Relaxed structures from a DFT study of the aqueous equilibrium C7H6N2 ⇌ C7H5N2⁻ + H⁺; ligand, in any protonation state: benzimidazole

They can include metastable forms and fragments. Learned potentials proposed many of the starting structures.

A dissolved species (7 C, 6 H and 2 N atoms, singlet), relaxed in B3LYP-D4 in a continuum of water:
15
pbc="F F F"
C -0.601 -0.391 0.13
C 0.245 -1.2 0.897
C 1.587 -0.825 0.955
C 2.067 0.317 0.273
C 1.219 1.118 -0.489
C -0.136 0.758 -0.561
N -1.193 1.359 -1.235
C -2.241 0.61 -0.964
N -1.951 -0.45 -0.153
H -0.128 -2.08 1.424
H 2.285 -1.426 1.544
H 3.127 0.573 0.347
H 1.59 2.001 -1.015
H -3.255 0.783 -1.328
H -2.614 -1.148 0.175

A dissolved species with 12 outer waters (7 C, 30 H, 2 N and 12 O atoms, singlet), relaxed in B3LYP-D4 in a continuum of water:
51
pbc="F F F"
C 1.496 -1.659 0.184
C 2.444 -1.839 1.198
C 3.631 -1.114 1.081
C 3.863 -0.245 -0.009
C 2.915 -0.07 -1.016
C 1.716 -0.788 -0.911
N 0.592 -0.797 -1.729
C -0.257 -1.633 -1.147
N 0.23 -2.181 -0.011
H 2.261 -2.511 2.038
H 4.4 -1.221 1.85
H 4.807 0.302 -0.06
H 3.092 0.606 -1.856
H -1.252 -1.87 -1.522
H -0.292 -2.783 0.658
O -0.103 1.941 -2.169
H 0.011 2.094 -3.139
H 0.075 0.978 -2.049
O -1.13 -3.559 2.018
H -1.1 -2.818 2.668
H -2.082 -3.609 1.772
O 1.644 3.351 -0.616
H 1.028 2.852 -1.213
H 1.639 4.259 -0.954
O -1.25 -1.332 3.723
H -2.176 -1.147 3.455
H -0.729 -0.634 3.269
O 0.159 0.54 2.17
H 0.917 0.079 1.779
H 0.393 1.505 2.142
O -2.351 2.671 -0.815
H -1.546 2.463 -1.354
H -2.117 3.463 -0.309
O 0.834 -0.597 -4.512
H 1.737 -0.888 -4.709
H 0.752 -0.666 -3.523
O 0.287 2.051 -4.895
H 0.555 1.097 -4.863
H 1.093 2.533 -5.135
O -3.874 -3.422 1.472
H -4.092 -3.369 0.53
H -3.942 -2.493 1.802
O -2.21 0.368 0.714
H -2.313 1.216 0.223
H -1.341 0.433 1.172
O -3.754 -0.872 2.493
H -4.501 -0.351 2.822
H -3.295 -0.309 1.811
O 0.692 3.181 1.933
H 1.388 3.512 2.52
H 1.056 3.282 1.016

A dissolved species with 12 outer waters (7 C, 30 H, 2 N and 12 O atoms, singlet), relaxed in B3LYP-D4 in a continuum of water:
51
pbc="F F F"
C 0.323 2.078 2.121
C -0.48 3.088 2.664
C -0.134 4.401 2.349
C 0.974 4.696 1.521
C 1.771 3.688 0.982
C 1.436 2.36 1.289
N 2.014 1.164 0.884
C 1.282 0.215 1.436
N 0.268 0.7 2.195
H -1.337 2.856 3.299
H -0.733 5.223 2.749
H 1.207 5.741 1.3
H 2.624 3.916 0.34
H 1.441 -0.855 1.307
H -0.467 0.124 2.627
O -3.571 -3.242 3.423
H -4.477 -3.036 3.146
H -3.043 -2.433 3.206
O 0.066 -0.016 -4.878
H 0.285 0.756 -5.421
H 0.821 -0.646 -5.008
O -2.804 0.059 0.394
H -3.731 0.137 0.122
H -2.34 0.853 0.018
O -0.288 -3 1.344
H -0.911 -3.76 1.393
H -0.454 -2.579 0.467
O 0.323 0.455 -2.191
H 0.21 0.342 -3.167
H 1.289 0.579 -2.047
O -1.385 2.058 -0.778
H -0.861 2.572 -0.145
H -0.722 1.54 -1.302
O 3.025 0.679 -1.553
H 2.783 0.9 -0.599
H 3.576 1.405 -1.879
O 2.106 -1.829 -5.039
H 2.514 -1.85 -4.135
H 2.825 -1.567 -5.633
O -1.875 -1.198 2.69
H -1.268 -1.853 2.258
H -2.301 -0.741 1.929
O 3.089 -1.885 -2.489
H 3.98 -2.254 -2.397
H 3.149 -0.967 -2.126
O -1.004 -1.657 -0.961
H -0.443 -0.968 -1.387
H -1.719 -1.14 -0.531
O -2.26 -4.95 1.693
H -1.989 -5.742 2.182
H -2.784 -4.415 2.338

A dissolved species with 12 outer waters (7 C, 30 H, 2 N and 12 O atoms, singlet), relaxed in B3LYP-D4 in a continuum of water:
51
pbc="F F F"
C 1.259 -2.512 -0.105
C 2.156 -3.577 -0.241
C 3.397 -3.283 -0.804
C 3.73 -1.975 -1.223
C 2.833 -0.916 -1.087
C 1.583 -1.194 -0.513
N 0.501 -0.36 -0.256
C -0.426 -1.142 0.276
N -0.029 -2.431 0.391
H 1.895 -4.587 0.079
H 4.13 -4.084 -0.929
H 4.712 -1.792 -1.665
H 3.083 0.092 -1.42
H -1.409 -0.809 0.604
H -0.623 -3.191 0.765
O -3.135 -0.837 -1.872
H -3.315 -1.416 -1.094
H -2.189 -0.943 -2.051
O 0.065 1.607 -2.236
H 0.187 0.916 -1.538
H -0.498 2.277 -1.793
O 2.526 2.757 -2.403
H 2.941 2.393 -3.199
H 1.63 2.327 -2.36
O -3.759 -2.237 0.472
H -3.722 -1.423 1.05
H -4.69 -2.507 0.468
O -1.289 0.657 3.17
H -0.737 1.192 2.546
H -1.446 1.238 3.93
O -1.456 3.22 -0.516
H -0.861 2.909 0.216
H -1.499 4.185 -0.445
O -3.657 0.078 1.836
H -2.818 0.272 2.318
H -3.655 0.684 1.055
O 2.521 3.212 1.938
H 2.466 4.18 1.924
H 3.11 2.975 1.176
O 0.161 2.009 1.278
H 1.007 2.459 1.529
H 0.416 1.253 0.696
O 4.072 2.467 -0.175
H 4.288 1.527 -0.075
H 3.513 2.516 -0.992
O -3.678 1.549 -0.5
H -3.428 0.786 -1.069
H -2.911 2.165 -0.527
O -2.036 -4.169 1.398
H -2.722 -3.533 1.078
H -2.194 -4.983 0.897

A dissolved species (7 C, 5 H and 2 N atoms, charge -1, singlet), relaxed in B3LYP-D4 in a continuum of water:
14
pbc="F F F"
C -0.484 -0.084 -0.809
C -0.146 1.281 -0.86
C 0.598 1.816 0.191
C 1.006 1.015 1.285
C 0.68 -0.34 1.35
C -0.07 -0.896 0.297
N -0.533 -2.178 0.092
C -1.18 -2.083 -1.086
N -1.197 -0.875 -1.685
H -0.46 1.905 -1.702
H 0.872 2.875 0.175
H 1.588 1.47 2.091
H 0.999 -0.955 2.198
H -1.673 -2.951 -1.538

A dissolved species with 12 outer waters (7 C, 29 H, 2 N and 12 O atoms, charge -1, singlet), relaxed in B3LYP-D4 in a continuum of water:
50
pbc="F F F"
C 1.251 2.549 0.45
C 1.741 3.861 0.548
C 2.533 4.176 1.653
C 2.835 3.21 2.642
C 2.354 1.904 2.552
C 1.556 1.577 1.445
N 0.944 0.387 1.084
C 0.318 0.68 -0.067
N 0.46 1.943 -0.512
H 1.509 4.608 -0.215
H 2.93 5.189 1.76
H 3.459 3.497 3.493
H 2.589 1.159 3.317
H -0.262 -0.064 -0.616
O 0.32 -3.092 -1.051
H -0.342 -3.081 -0.318
H -0.072 -2.496 -1.725
O -1.711 2.657 -1.942
H -1.776 3.612 -2.093
H -0.855 2.511 -1.422
O 1.979 -3.297 2.845
H 1.667 -4.197 2.668
H 2.179 -2.914 1.951
O -0.169 -1.444 2.837
H 0.534 -2.115 2.98
H 0.26 -0.775 2.23
O -3.008 -1.288 -0.772
H -2.394 -1.316 -1.54
H -3.144 -0.33 -0.578
O 2.37 -2.014 0.466
H 1.949 -1.163 0.74
H 1.699 -2.407 -0.144
O -0.739 0.954 -3.928
H -1.219 1.572 -3.33
H 0.203 1.19 -3.764
O -2.898 -5.021 1.972
H -2.428 -4.237 1.594
H -2.608 -5.767 1.427
O -3.418 1.401 -0.209
H -2.869 1.92 -0.849
H -4.334 1.647 -0.407
O -1.16 -1.498 -2.863
H -0.981 -0.606 -3.268
H -1.485 -2.049 -3.59
O -1.587 -2.846 0.956
H -1.131 -2.305 1.65
H -2.141 -2.218 0.426
O 1.77 1.769 -3.018
H 1.328 1.905 -2.141
H 1.993 2.66 -3.325

A dissolved species with 12 outer waters (7 C, 29 H, 2 N and 12 O atoms, charge -1, singlet), relaxed in B3LYP-D4 in a continuum of water:
50
pbc="F F F"
C 0.062 2.578 1.146
C 0.275 3.964 1.203
C 0.576 4.523 2.446
C 0.666 3.724 3.61
C 0.458 2.346 3.563
C 0.152 1.774 2.318
N -0.095 0.459 1.956
C -0.325 0.524 0.633
N -0.241 1.746 0.08
H 0.208 4.582 0.304
H 0.747 5.6 2.524
H 0.904 4.201 4.564
H 0.529 1.73 4.464
H -0.551 -0.364 0.041
O -1.17 -1.738 3.159
H -2.054 -1.501 3.476
H -0.781 -0.885 2.795
O -2.85 -1.822 -0.943
H -2.284 -1.378 -1.63
H -3.28 -1.094 -0.469
O -1.287 -0.663 -2.837
H -1.356 0.311 -2.716
H -0.349 -0.876 -2.608
O 1.346 -1.2 -2.193
H 1.397 -1.728 -1.355
H 1.669 -0.291 -1.975
O 2.529 -2.296 -4.406
H 2.103 -1.905 -3.604
H 1.796 -2.451 -5.02
O -1.213 -3.169 0.807
H -1.808 -2.676 0.188
H -1.25 -2.673 1.663
O -1.302 2.09 -2.363
H -0.924 2.041 -1.42
H -2.12 2.605 -2.307
O 2.049 1.426 -1.686
H 1.296 1.602 -1.077
H 1.761 1.839 -2.531
O 2.181 -1.19 2.259
H 2.116 -1.704 3.078
H 1.365 -0.628 2.247
O 0.859 2.575 -3.955
H 0.817 1.952 -4.696
H 0.003 2.455 -3.473
O -1.87 -5.817 1.07
H -2.736 -5.852 1.503
H -1.669 -4.852 0.991
O 1.419 -2.741 0.058
H 1.755 -2.225 0.827
H 0.477 -2.924 0.291

A dissolved species with 12 outer waters (7 C, 29 H, 2 N and 12 O atoms, charge -1, singlet), relaxed in B3LYP-D4 in a continuum of water:
50
pbc="F F F"
C 0.878 1.998 -0.607
C 0.544 3.356 -0.488
C 0.914 4.014 0.685
C 1.604 3.341 1.721
C 1.943 1.991 1.61
C 1.573 1.32 0.433
N 1.724 -0.004 0.058
C 1.15 -0.065 -1.155
N 0.618 1.083 -1.614
H 0.006 3.876 -1.284
H 0.667 5.072 0.81
H 1.878 3.892 2.624
H 2.471 1.471 2.413
H 1.096 -0.996 -1.724
O -2.108 -1.751 -0.247
H -1.557 -1.493 0.53
H -2.224 -0.911 -0.749
O -2.204 0.722 -1.514
H -2.555 0.94 -2.41
H -1.228 0.839 -1.61
O 0.554 -5.115 2.277
H 0.907 -4.85 1.386
H -0.4 -5.227 2.147
O 1.139 -2.629 3.431
H 0.89 -3.526 3.11
H 0.508 -2.027 2.974
O 2.94 -2.153 1.248
H 2.532 -1.337 0.83
H 2.43 -2.285 2.076
O -2.755 1.407 -4.137
H -3.177 2.276 -4.225
H -1.782 1.581 -4.237
O -1.223 1.532 2.584
H -1.776 1.876 1.838
H -0.377 2.003 2.492
O -2.743 2.478 0.5
H -2.309 3.307 0.248
H -2.578 1.868 -0.264
O -0.406 -3.326 -1.671
H -1.05 -2.761 -1.167
H -0.92 -4.095 -1.959
O -0.042 1.676 -4.194
H 0.22 1.474 -3.241
H 0.301 2.565 -4.37
O 1.662 -4.239 -0.054
H 0.945 -3.867 -0.619
H 2.138 -3.461 0.33
O -0.42 -0.98 1.815
H 0.342 -0.761 1.236
H -0.737 -0.097 2.133
